Relaxed structures: Fe5Si3 on SiGe(110)

The contact is strained to fit the semiconductor's face, in one or more orientations, and the learned potential PET-MAD chose the terminations. DFT then relaxed each cell, with the semiconductor's middle held.

A periodic cell with two interfaces (Fe56Ge41Si72), relaxed in r2SCAN:
169
Lattice="3.9206 5.5446 0 -7.8412 5.5446 0 -0.7631 2.2484 41.4042" pbc="T T T"
Si -1.96 2.772 0
Si 1.96 2.772 0
Ge -3.921 4.158 0
Ge 0 4.158 0
Si -1.96 8.317 0
Ge -3.921 9.703 0
Si -3.921 5.545 1.96
Si 0 5.545 1.96
Ge -5.881 6.931 1.96
Ge -1.96 6.931 1.96
Ge 1.96 6.931 1.96
Si -3.921 11.089 1.96
Si -1.96 2.772 3.921
Ge -3.921 4.158 3.921
Ge 0 4.158 3.921
Si -5.881 8.317 3.921
Si -1.96 8.317 3.921
Ge -3.921 9.703 3.921
Si -3.924 5.527 5.894
Si 0.014 5.549 5.885
Ge -5.883 6.915 5.875
Ge -1.963 6.917 5.864
Ge 1.973 6.947 5.903
Si -3.928 11.076 5.89
Si -5.892 8.292 7.836
Si -1.967 8.299 7.812
Ge -3.936 9.68 7.846
Si -1.934 2.793 7.879
Ge -3.924 4.131 7.858
Ge 0.029 4.181 7.852
Ge -1.964 6.843 9.7
Si -3.948 5.525 9.807
Si 0.082 5.607 9.782
Ge -5.915 6.877 9.775
Si -3.976 11.102 9.78
Ge 1.994 7.048 9.904
Si -2 8.233 11.594
Ge -3.965 9.59 11.634
Si -5.94 8.226 11.735
Ge -3.997 4.134 11.786
Ge 0.12 4.319 11.787
Si -1.855 2.958 11.937
Si 0.421 5.851 13.704
Ge -1.391 7.407 13.707
Ge -4.627 10.106 13.929
Ge -1.075 1.926 13.98
Ge -5.821 7.254 13.959
Si -4.625 4.645 14.115
Si -2.039 4.432 14.258
Fe 1.909 5.874 15.448
Fe -0.979 5.891 15.618
Fe -4.868 8.657 15.644
Fe -1.84 8.72 15.577
Fe -7.343 7.275 15.935
Fe -5.356 5.924 15.97
Fe -1.455 3.111 16.099
Fe -3.405 4.542 16.117
Si 0.692 4.084 16.249
Si -3.186 6.912 16.216
Si 0.329 7.704 16.301
Si -3.554 10.444 16.307
Si 2.698 6.806 17.52
Si -1.645 4.92 17.611
Si -5.612 7.666 17.579
Si -1.263 9.676 17.591
Fe 0.511 5.891 17.902
Fe -1.447 7.299 17.9
Fe -3.42 8.648 17.916
Fe -5.391 10.025 17.891
Fe -6.834 5.89 18.486
Fe -3.914 5.89 18.534
Fe -2.888 3.147 18.574
Fe -0.028 3.064 18.564
Si 1.129 4.69 19.846
Fe 2.507 6.649 19.813
Fe -1.415 9.423 19.848
Si -4.021 9.913 19.839
Fe -1.47 5.168 19.876
Si -0.099 7.121 19.851
Si -2.781 7.463 19.859
Fe -5.401 7.936 19.852
Fe 0.009 3.109 21.121
Fe -2.885 3.195 21.115
Fe -3.929 5.869 21.093
Fe -6.798 5.977 21.093
Fe 0.524 5.917 21.794
Fe -1.434 7.306 21.799
Fe -3.399 8.696 21.773
Fe -5.362 10.08 21.787
Si -1.624 4.955 22.149
Si 2.669 6.887 22.112
Si -5.556 7.733 22.128
Si -1.248 9.65 22.12
Si 0.713 4.116 23.316
Si -3.221 6.878 23.262
Si 0.33 7.714 23.313
Si -3.593 10.496 23.282
Fe -1.44 3.14 23.64
Fe -3.399 4.521 23.622
Fe -5.365 5.913 23.601
Fe -7.331 7.305 23.622
Fe 1.974 5.875 24.316
Fe -0.936 5.965 24.318
Fe -1.969 8.637 24.3
Fe -4.842 8.728 24.279
Si -4.743 4.711 25.54
Fe -3.361 6.655 25.523
Si -5.971 7.14 25.535
Si -0.833 1.929 25.591
Fe 0.568 3.871 25.608
Si -2.035 4.357 25.584
Fe 0.485 7.959 25.593
Fe -3.429 10.731 25.554
Fe -1.911 8.68 26.849
Fe -0.901 5.916 26.912
Fe 1.953 5.899 26.906
Fe -4.854 8.725 26.858
Fe -3.397 4.539 27.512
Fe -5.34 5.945 27.469
Fe -7.302 7.319 27.524
Fe -1.439 3.139 27.557
Si -3.156 6.906 27.767
Si -3.61 10.516 27.807
Si 0.706 4.116 27.905
Si 0.352 7.693 27.871
Si -1.267 9.7 29.116
Si -1.636 4.923 29.193
Si 2.663 6.894 29.183
Si -5.515 7.725 29.191
Fe -1.423 7.309 29.326
Fe -3.384 8.699 29.272
Fe 0.514 5.889 29.448
Fe -5.353 10.08 29.374
Fe -3.839 5.962 29.729
Fe -2.881 11.511 29.746
Fe 0.957 8.674 29.924
Fe 0.01 3.115 30.008
Si -2.781 7.413 31.159
Si 1.144 4.569 31.302
Si -0.14 7.179 31.278
Ge -3.895 10.098 31.259
Ge -3.97 4.617 31.562
Si -7.023 7.164 31.673
Ge -1.578 3.091 31.905
Si -3.275 8.728 33.035
Ge -5.162 7.284 33.229
Ge -4.778 12.29 33.423
Si -2.273 4.836 33.518
Si 1.346 5.108 33.57
Ge -0.57 6.506 33.571
Ge -4.794 4.939 33.785
Si -0.669 2.249 35.547
Si -0.689 7.828 35.543
Ge -2.745 9.054 35.481
Ge -6.635 9.265 35.538
Ge -2.6 3.62 35.571
Si -4.805 7.808 35.584
Si -2.723 5.021 37.484
Si 1.197 5.021 37.484
Ge -4.684 6.407 37.484
Ge -0.763 6.407 37.484
Si -2.723 10.565 37.484
Ge -4.684 11.951 37.484
Si -0.763 2.248 39.444
Ge -2.723 3.634 39.444
Si -4.684 7.793 39.444
Si -0.763 7.793 39.444
Ge -6.644 9.179 39.444
Ge -2.723 9.179 39.444
